Relaxed structures: Mg15AuC24

A second Au atom was put on Mg sites at different distances from the first, in Au-doped Mg2C3. All runs used one cell of 40 atoms, in which the atoms and the lattice relaxed.

Mg15AuC24 (Cm), spin-polarized, relaxed in r2SCAN:
{"group": "Cm", "cell": {"a": 11.997, "b": 9.304, "c": 7.913, "beta": 95.53}, "sites": [["Au", "2a", 0.2446, 0, 0.8206], ["C", "2a", 0.1002, 0, 0.0038], ["C", "2a", 0.1039, 0.5, 0.9642], ["C", "2a", 0.1449, 0.5, 0.5291], ["C", "2a", 0.1469, 0, 0.5223], ["C", "2a", 0.2525, 0.5, 0.5011], ["C", "2a", 0.2553, 0, 0.4984], ["C", "2a", 0.3593, 0.5, 0.4714], ["C", "2a", 0.3599, 0, 0.4597], ["C", "2a", 0.3828, 0.5, 0.0245], ["C", "2a", 0.3935, 0, 0.0386], ["C", "2a", 0.491, 0.5, 0.0041], ["C", "2a", 0.4981, 0, 0.9979], ["C", "4b", 0.0172, 0.2499, 0.2775], ["C", "4b", 0.1241, 0.2523, 0.2492], ["C", "4b", 0.2312, 0.2537, 0.2212], ["C", "4b", 0.2709, 0.2486, 0.7769], ["C", "4b", 0.3784, 0.2499, 0.7489], ["C", "4b", 0.4851, 0.2528, 0.7203], ["Mg", "2a", 0.0013, 0.5, 0.3076], ["Mg", "2a", 0.0032, 0, 0.6897], ["Mg", "2a", 0.0038, 0, 0.3022], ["Mg", "2a", 0.2473, 0.5, 0.8069], ["Mg", "2a", 0.2487, 0.5, 0.1934], ["Mg", "2a", 0.2499, 0, 0.1941], ["Mg", "2a", 0.4925, 0, 0.6881], ["Mg", "4b", 0.1258, 0.2457, 0.9429], ["Mg", "4b", 0.1279, 0.2503, 0.5562], ["Mg", "4b", 0.3742, 0.2514, 0.0591], ["Mg", "4b", 0.3754, 0.2511, 0.439]]}

Mg15AuC24 (Cm), spin-polarized, relaxed in PBEsol:
{"group": "Cm", "cell": {"a": 12.015, "b": 9.265, "c": 7.857, "beta": 94.99}, "sites": [["Au", "2a", 0.2412, 0, 0.8202], ["C", "2a", 0.102, 0, 0.0055], ["C", "2a", 0.1049, 0.5, 0.9678], ["C", "2a", 0.1443, 0.5, 0.5263], ["C", "2a", 0.1469, 0, 0.5233], ["C", "2a", 0.2526, 0.5, 0.5007], ["C", "2a", 0.2564, 0, 0.5022], ["C", "2a", 0.3603, 0.5, 0.4732], ["C", "2a", 0.3611, 0, 0.4609], ["C", "2a", 0.3831, 0.5, 0.0205], ["C", "2a", 0.3915, 0, 0.0333], ["C", "2a", 0.4921, 0.5, 0.0028], ["C", "2a", 0.4975, 0, 0.9966], ["C", "4b", 0.0166, 0.2498, 0.2744], ["C", "4b", 0.1246, 0.2519, 0.2494], ["C", "4b", 0.2325, 0.2533, 0.2242], ["C", "4b", 0.2694, 0.2471, 0.7752], ["C", "4b", 0.3777, 0.2494, 0.749], ["C", "4b", 0.4853, 0.2523, 0.7228], ["Mg", "2a", 0.0019, 0, 0.6908], ["Mg", "2a", 0.0021, 0.5, 0.3054], ["Mg", "2a", 0.0047, 0, 0.3024], ["Mg", "2a", 0.2473, 0.5, 0.8057], ["Mg", "2a", 0.2487, 0.5, 0.1932], ["Mg", "2a", 0.2505, 0, 0.196], ["Mg", "2a", 0.4925, 0, 0.6882], ["Mg", "4b", 0.125, 0.2468, 0.944], ["Mg", "4b", 0.1281, 0.2503, 0.5561], ["Mg", "4b", 0.3745, 0.251, 0.0579], ["Mg", "4b", 0.3753, 0.251, 0.4395]]}

Mg15AuC24 (Cm), spin-polarized, relaxed in r2SCAN+rVV10:
{"group": "Cm", "cell": {"a": 11.989, "b": 9.284, "c": 7.874, "beta": 95.3}, "sites": [["Au", "2a", 0.2442, 0, 0.8199], ["C", "2a", 0.1006, 0, 0.0047], ["C", "2a", 0.1043, 0.5, 0.9654], ["C", "2a", 0.1446, 0.5, 0.5281], ["C", "2a", 0.1467, 0, 0.522], ["C", "2a", 0.2525, 0.5, 0.501], ["C", "2a", 0.2555, 0, 0.4991], ["C", "2a", 0.3597, 0.5, 0.4722], ["C", "2a", 0.3603, 0, 0.4601], ["C", "2a", 0.3827, 0.5, 0.0234], ["C", "2a", 0.3929, 0, 0.0373], ["C", "2a", 0.4911, 0.5, 0.0039], ["C", "2a", 0.4979, 0, 0.9975], ["C", "4b", 0.0169, 0.25, 0.2765], ["C", "4b", 0.1242, 0.2522, 0.2492], ["C", "4b", 0.2316, 0.2535, 0.2222], ["C", "4b", 0.2705, 0.2487, 0.776], ["C", "4b", 0.3784, 0.2499, 0.749], ["C", "4b", 0.4854, 0.2526, 0.7212], ["Mg", "2a", 0.0016, 0.5, 0.3066], ["Mg", "2a", 0.0029, 0, 0.6906], ["Mg", "2a", 0.0041, 0, 0.3018], ["Mg", "2a", 0.2474, 0.5, 0.8061], ["Mg", "2a", 0.2485, 0.5, 0.1939], ["Mg", "2a", 0.2499, 0, 0.1948], ["Mg", "2a", 0.4923, 0, 0.6885], ["Mg", "4b", 0.1256, 0.2459, 0.9436], ["Mg", "4b", 0.1281, 0.2503, 0.5556], ["Mg", "4b", 0.3744, 0.2513, 0.0584], ["Mg", "4b", 0.3752, 0.251, 0.4396]]}

Mg7AuC12 (P1), close pair, relaxed in r2SCAN:
40
Lattice="3.119 -4.7721 5.0896 -3.0978 -4.6909 -5.0276 5.9908 0.023 -5.6977" pbc="T T T"
C 3.204 -4.609 -9.799
Mg 1.05 -4.702 -8.908
Au 3.405 -4.522 -7.067
C 1.232 -4.696 -6.603
C 3.372 -1.981 -6.395
C 5.944 -4.795 -5.717
C 3.771 -7.251 -5.397
C 1.492 -4.706 -5.286
C 3.809 -2.199 -5.194
C 6.359 -4.93 -4.467
Au 6.325 -7.162 -4.262
C 4.147 -7.033 -4.111
C 1.719 -4.716 -3.988
Mg 4.025 -4.702 -3.903
C 4.193 -2.425 -3.936
Mg 6.36 -2.109 -3.819
Mg 1.826 -7.098 -3.661
Mg 1.839 -2.342 -3.684
Mg -0.561 -4.715 -3.563
Mg 6.482 -4.809 -2.185
Mg 4.33 -7.037 -1.906
Mg 1.871 -4.69 -1.795
Mg 4.189 -2.405 -1.82
Mg -0.485 -2.301 -1.676
Mg -0.313 -7.125 -1.58
C 6.547 -2.737 -1.605
C 1.984 -7.107 -1.477
C 4.1 -4.706 -1.526
C 1.842 -2.319 -1.403
C -0.431 -4.709 -1.291
C 4.545 -4.738 -0.277
C 2.302 -7.139 -0.204
C 2.186 -2.342 -0.124
C 4.984 -4.764 0.978
C 2.596 -7.153 1.104
C 2.554 -2.376 1.163
Mg 2.672 -4.736 1.349
Mg 5.083 -4.767 3.211
C 2.802 -4.763 3.464
C 3.094 -4.732 4.733

Mg7AuC12 (P1), close pair, relaxed in PBEsol:
40
Lattice="3.2084 -4.7123 5.0569 -3.1916 -4.6806 -5.0378 5.933 0.0007 -5.5411" pbc="T T T"
C 3.159 -4.561 -9.641
Mg 0.941 -4.701 -8.806
Au 3.265 -4.482 -7.028
C 1.096 -4.73 -6.515
C 3.161 -2.088 -6.272
C 5.857 -4.775 -5.589
C 3.723 -7.216 -5.313
C 1.444 -4.701 -5.216
C 3.73 -2.232 -5.105
C 6.359 -4.89 -4.357
Au 6.324 -7.095 -4.141
C 4.159 -6.983 -4.046
C 1.723 -4.67 -3.922
C 4.224 -2.394 -3.877
Mg 4.005 -4.669 -3.821
Mg 1.797 -2.328 -3.652
Mg 6.381 -2.137 -3.707
Mg 1.8 -7.048 -3.65
Mg -0.564 -4.691 -3.565
Mg 6.438 -4.812 -2.064
Mg 4.257 -7.005 -1.846
Mg 1.913 -0.014 -1.798
Mg 1.831 -4.665 -1.732
Mg 4.161 -2.387 -1.742
Mg -0.538 -2.319 -1.663
Mg -0.355 -7.078 -1.592
C 1.93 -7.067 -1.472
C 6.529 -2.724 -1.498
C 4.064 -4.667 -1.437
C 1.773 -2.321 -1.374
C -0.527 -4.695 -1.299
C 2.291 -7.082 -0.204
C 4.578 -4.694 -0.209
C 2.192 -2.323 -0.114
C 5.07 -4.714 1.029
C 2.649 -7.073 1.092
C 2.647 -2.34 1.15
Mg 2.721 -4.687 1.351
C 2.8 -4.742 3.489
C 3.17 -4.669 4.745

Mg7AuC12 (P1), close pair, relaxed in r2SCAN+rVV10:
40
Lattice="3.142 -4.743 5.0745 -3.1227 -4.6754 -5.0238 5.9636 0.0176 -5.6419" pbc="T T T"
C 3.182 -4.593 -9.74
Mg 1.014 -4.691 -8.866
Au 3.358 -4.501 -7.039
C 1.18 -4.691 -6.565
C 3.309 -2.006 -6.351
C 5.909 -4.77 -5.669
C 3.748 -7.22 -5.362
C 1.471 -4.691 -5.255
C 3.779 -2.202 -5.158
C 6.346 -4.894 -4.424
Au 6.314 -7.125 -4.217
C 4.138 -7.003 -4.081
C 1.72 -4.691 -3.961
Mg 4.014 -4.679 -3.874
C 4.191 -2.408 -3.907
Mg 6.356 -2.117 -3.784
Mg 1.815 -7.065 -3.651
Mg 1.825 -2.332 -3.669
Mg -0.562 -4.696 -3.559
Mg 6.458 -4.795 -2.143
Mg 4.302 -7.011 -1.881
Mg 1.858 -4.671 -1.771
Mg 4.173 -2.39 -1.789
Mg -0.499 -2.3 -1.668
Mg -0.328 -7.09 -1.577
C 6.53 -2.721 -1.57
C 1.964 -7.075 -1.472
C 4.086 -4.684 -1.497
C 1.818 -2.314 -1.392
C -0.452 -4.692 -1.294
C 4.549 -4.714 -0.255
C 2.297 -7.104 -0.203
C 2.185 -2.331 -0.12
C 5.001 -4.738 0.995
C 2.612 -7.113 1.101
C 2.581 -2.359 1.159
Mg 2.684 -4.71 1.344
Mg 5.085 -4.743 3.223
C 2.795 -4.742 3.464
C 3.111 -4.704 4.727

Mg7AuC12 (P1), middle pair, relaxed in r2SCAN:
40
Lattice="2.9537 -5.057 5.2117 -2.8718 -4.2857 -4.5376 6.3632 0.3812 -5.9471" pbc="T T T"
C 3.604 -4.542 -9.476
Au 3.852 -3.846 -7.441
C 3.873 -1.617 -6.679
C 3.967 -6.414 -6.466
C 1.397 -3.996 -6.26
C 4.001 -1.976 -5.401
C 4.102 -6.664 -5.197
C 1.684 -4.328 -5.034
C 6.552 -4.616 -4.303
Mg 6.533 -2.272 -4.112
C 4.143 -2.241 -4.112
Mg 4.223 0.094 -4.035
C 4.221 -6.957 -3.882
Mg 6.642 -6.813 -3.795
C 1.968 -4.663 -3.758
Mg 4.272 -4.531 -3.82
Mg 1.909 -2.201 -3.555
C -0.393 -2.323 -3.494
Au 1.983 -6.861 -3.412
Mg -0.333 -4.533 -3.139
Mg 6.833 -4.436 -2.09
Mg 4.491 -2.122 -1.903
Mg 4.464 -6.748 -1.676
Mg 2.219 -4.456 -1.551
C 4.537 -4.423 -1.58
C 2.186 -2.013 -1.384
Mg -0.191 -2.107 -1.297
Mg 2.141 -8.971 -1.235
Mg -0.047 -6.691 -1.142
C 0.024 -4.367 -0.923
C 2.306 -6.555 -0.774
C 4.682 -4.644 -0.296
C 2.385 -2.297 -0.131
C 2.43 -7 0.449
C 0.092 -4.682 0.351
C 4.817 -4.888 1.019
C 2.611 -2.605 1.163
Mg 2.534 -4.924 1.635
C 2.828 -4.645 3.818
C 2.955 -5.067 5.068

Mg7AuC12 (P1), middle pair, relaxed in r2SCAN+rVV10:
40
Lattice="2.945 -5.0657 5.2095 -2.8599 -4.2566 -4.5023 6.3423 0.4007 -5.9251" pbc="T T T"
C 3.596 -4.492 -9.42
Au 3.85 -3.849 -7.362
C 3.859 -1.57 -6.65
C 3.955 -6.356 -6.416
C 1.413 -3.947 -6.221
C 3.99 -1.953 -5.381
C 4.091 -6.623 -5.15
C 1.688 -4.299 -4.996
C 6.532 -4.613 -4.268
Mg 6.515 -2.257 -4.099
C 4.136 -2.232 -4.093
Mg 4.213 0.098 -4.031
C 4.209 -6.94 -3.841
Mg 6.62 -6.818 -3.75
Mg 4.258 -4.51 -3.798
C 1.959 -4.647 -3.722
C -0.393 -2.317 -3.475
Mg 1.905 -2.185 -3.545
Au 1.978 -6.84 -3.364
Mg -0.337 -4.517 -3.114
Mg 6.81 -4.415 -2.063
Mg 4.478 -2.107 -1.89
Mg 4.455 -6.72 -1.639
C 4.521 -4.397 -1.562
Mg 2.21 -4.426 -1.522
C 2.182 -1.983 -1.372
Mg -0.192 -2.086 -1.279
Mg 2.145 -8.943 -1.19
Mg -0.046 -6.663 -1.101
C 0.015 -4.336 -0.897
C 2.301 -6.52 -0.745
C 4.668 -4.63 -0.28
C 2.376 -2.286 -0.123
C 0.089 -4.673 0.372
C 2.424 -6.987 0.471
C 4.805 -4.891 1.033
C 2.597 -2.616 1.167
Mg 2.526 -4.925 1.64
C 2.82 -4.637 3.821
C 2.947 -5.064 5.069

Mg7AuC12 (Cm), far pair, relaxed in r2SCAN:
{"group": "Cm", "cell": {"a": 10.68, "b": 9.169, "c": 9.46, "beta": 104.98}, "sites": [["Au", "2a", 0.0078, 0.5, 0.3423], ["Au", "2a", 0.2688, 0, 0.8324], ["C", "2a", 0.0032, 0.5, 0.9879], ["C", "2a", 0.0433, 0, 0.9011], ["C", "2a", 0.0974, 0.5, 0.9234], ["C", "2a", 0.1592, 0, 0.5963], ["C", "2a", 0.1998, 0.5, 0.615], ["C", "2a", 0.2365, 0, 0.5052], ["C", "2a", 0.2635, 0.5, 0.513], ["C", "2a", 0.2996, 0, 0.4046], ["C", "2a", 0.3364, 0.5, 0.418], ["C", "2a", 0.4037, 0, 0.0506], ["C", "2a", 0.4169, 0.5, 0.1062], ["C", "2a", 0.4863, 0.5, 0.0085], ["C", "4b", 0.0491, 0.261, 0.3364], ["C", "4b", 0.1267, 0.2538, 0.2459], ["C", "4b", 0.2039, 0.2428, 0.1579], ["C", "4b", 0.2981, 0.2405, 0.8331], ["C", "4b", 0.3784, 0.2392, 0.7453], ["C", "4b", 0.4574, 0.2393, 0.6595], ["Mg", "2a", 0.0171, 0, 0.348], ["Mg", "2a", 0.2307, 0.5, 0.1744], ["Mg", "2a", 0.236, 0, 0.1524], ["Mg", "2a", 0.2794, 0.5, 0.8548], ["Mg", "2a", 0.477, 0.5, 0.6595], ["Mg", "2a", 0.4962, 0, 0.6633], ["Mg", "4b", 0.1113, 0.2423, 0.904], ["Mg", "4b", 0.1431, 0.2537, 0.5909], ["Mg", "4b", 0.3606, 0.2452, 0.4045], ["Mg", "4b", 0.392, 0.2497, 0.0941]]}

Mg7AuC12 (Cm), far pair, relaxed in PBEsol:
{"group": "Cm", "cell": {"a": 10.541, "b": 9.144, "c": 9.507, "beta": 105.33}, "sites": [["Au", "2a", 0.0006, 0.5, 0.3456], ["Au", "2a", 0.267, 0, 0.8357], ["C", "2a", 0.0031, 0.5, 0.9869], ["C", "2a", 0.0425, 0, 0.8974], ["C", "2a", 0.0978, 0.5, 0.9209], ["C", "2a", 0.1634, 0, 0.6002], ["C", "2a", 0.2012, 0.5, 0.6151], ["C", "2a", 0.2398, 0, 0.5072], ["C", "2a", 0.2619, 0.5, 0.5098], ["C", "2a", 0.299, 0, 0.4023], ["C", "2a", 0.3351, 0.5, 0.4146], ["C", "2a", 0.4044, 0, 0.0527], ["C", "2a", 0.4222, 0.5, 0.109], ["C", "2a", 0.4893, 0.5, 0.0085], ["C", "4b", 0.051, 0.2633, 0.3401], ["C", "4b", 0.1264, 0.2555, 0.2466], ["C", "4b", 0.2013, 0.2438, 0.155], ["C", "4b", 0.3, 0.2388, 0.8365], ["C", "4b", 0.3781, 0.2389, 0.7455], ["C", "4b", 0.455, 0.24, 0.6563], ["Mg", "2a", 0.0204, 0, 0.3493], ["Mg", "2a", 0.2308, 0.5, 0.1721], ["Mg", "2a", 0.2326, 0, 0.1503], ["Mg", "2a", 0.2817, 0.5, 0.8538], ["Mg", "2a", 0.4759, 0.5, 0.6581], ["Mg", "2a", 0.4954, 0, 0.6627], ["Mg", "4b", 0.1099, 0.2437, 0.9036], ["Mg", "4b", 0.1442, 0.254, 0.591], ["Mg", "4b", 0.3583, 0.2475, 0.404], ["Mg", "4b", 0.3937, 0.2493, 0.0953]]}

Mg7AuC12 (Cm), far pair, relaxed in r2SCAN+rVV10:
{"group": "Cm", "cell": {"a": 10.606, "b": 9.154, "c": 9.466, "beta": 105.14}, "sites": [["Au", "2a", 0.0059, 0.5, 0.3429], ["Au", "2a", 0.2686, 0, 0.8335], ["C", "2a", 0.0034, 0.5, 0.9878], ["C", "2a", 0.043, 0, 0.8999], ["C", "2a", 0.0974, 0.5, 0.9222], ["C", "2a", 0.1604, 0, 0.5974], ["C", "2a", 0.2002, 0.5, 0.615], ["C", "2a", 0.2375, 0, 0.5059], ["C", "2a", 0.2629, 0.5, 0.5119], ["C", "2a", 0.2991, 0, 0.4035], ["C", "2a", 0.3358, 0.5, 0.4168], ["C", "2a", 0.4044, 0, 0.0522], ["C", "2a", 0.4187, 0.5, 0.1073], ["C", "2a", 0.4875, 0.5, 0.0087], ["C", "4b", 0.0497, 0.261, 0.3378], ["C", "4b", 0.1265, 0.2541, 0.246], ["C", "4b", 0.203, 0.2433, 0.1568], ["C", "4b", 0.2989, 0.2404, 0.8345], ["C", "4b", 0.3784, 0.2392, 0.7455], ["C", "4b", 0.4566, 0.2396, 0.6583], ["Mg", "2a", 0.0185, 0, 0.3487], ["Mg", "2a", 0.2303, 0.5, 0.1736], ["Mg", "2a", 0.2344, 0, 0.1514], ["Mg", "2a", 0.2806, 0.5, 0.8546], ["Mg", "2a", 0.4764, 0.5, 0.6591], ["Mg", "2a", 0.4957, 0, 0.663], ["Mg", "4b", 0.1104, 0.2429, 0.9037], ["Mg", "4b", 0.1438, 0.2538, 0.591], ["Mg", "4b", 0.3595, 0.246, 0.4041], ["Mg", "4b", 0.3929, 0.2496, 0.0946]]}
